Relaxed point defects in TaPtNi2 (I4/mmm)

Each is one defect in a periodic cell, named by the atoms that it adds and removes. Nearby atoms may have rearranged, and its site needn't be the most stable one. Unless it was free, the lattice is the bulk crystal's, which may come from another functional.

One Ni vacancy (Ni31Pt16Ta16), relaxed in r2SCAN:
63
Lattice="0 7.5473 7.4682 7.5473 0 7.4682 15.0946 15.0946 14.9364" pbc="T T T"
Pt 3.784 0.005 3.747
Ta 1.867 1.887 3.655
Pt 3.784 3.769 3.747
Ni 5.675 0.022 5.628
Ni 5.675 3.752 5.628
Ni 3.774 5.66 5.601
Ta 3.77 3.777 7.462
Ta 7.547 3.753 7.547
Pt 5.665 5.671 7.455
Ni 5.611 3.823 9.335
Ni 3.774 5.66 9.335
Ni 7.547 5.669 9.342
Ni 1.936 7.498 9.335
Ni 5.663 7.55 9.335
Ni 9.431 7.55 9.335
Ni 7.547 9.434 9.335
Pt 7.547 3.749 11.145
Ta 9.438 5.664 11.208
Pt 7.547 7.55 11.211
Pt 11.31 7.552 11.216
Ta 5.668 9.434 11.211
Ta 9.426 9.434 11.211
Pt 7.547 11.318 11.211
Pt 11.31 11.316 11.216
Ni 7.547 5.679 13.082
Ni 9.419 7.569 13.096
Ni 7.547 9.434 13.113
Ni 11.339 9.434 13.056
Ni 9.419 11.299 13.096
Ni 7.547 13.19 13.082
Ni 11.321 13.208 13.069
Ta 11.325 7.544 14.931
Pt 13.21 9.434 14.928
Ta 11.325 11.324 14.931
Pt 9.429 13.218 14.923
Pt 13.213 13.197 14.923
Pt 9.409 9.434 14.994
Ta 15.095 15.115 15.015
Ni 11.329 9.434 16.797
Ni 13.211 11.318 16.803
Ni 16.979 11.318 16.803
Ni 9.484 11.37 16.803
Ni 11.321 13.208 16.803
Ni 15.095 13.199 16.81
Ni 13.158 15.045 16.803
Pt 15.095 15.119 18.613
Ta 13.228 16.981 18.592
Ta 13.204 13.204 18.676
Ta 16.985 13.204 18.676
Ni 13.23 15.109 20.511
Ni 16.959 15.109 20.511
Ni 15.095 16.981 20.494
Ni 18.85 16.981 20.524
Ni 13.23 18.853 20.511
Ni 16.959 18.853 20.511
Ta 15.095 15.102 22.395
Ta 18.864 15.091 22.399
Pt 16.979 16.981 22.396
Ta 15.095 18.86 22.395
Pt 16.977 20.744 22.391
Pt 20.78 16.981 22.462
Ni 18.86 16.981 24.265
Ta 20.752 20.759 26.145
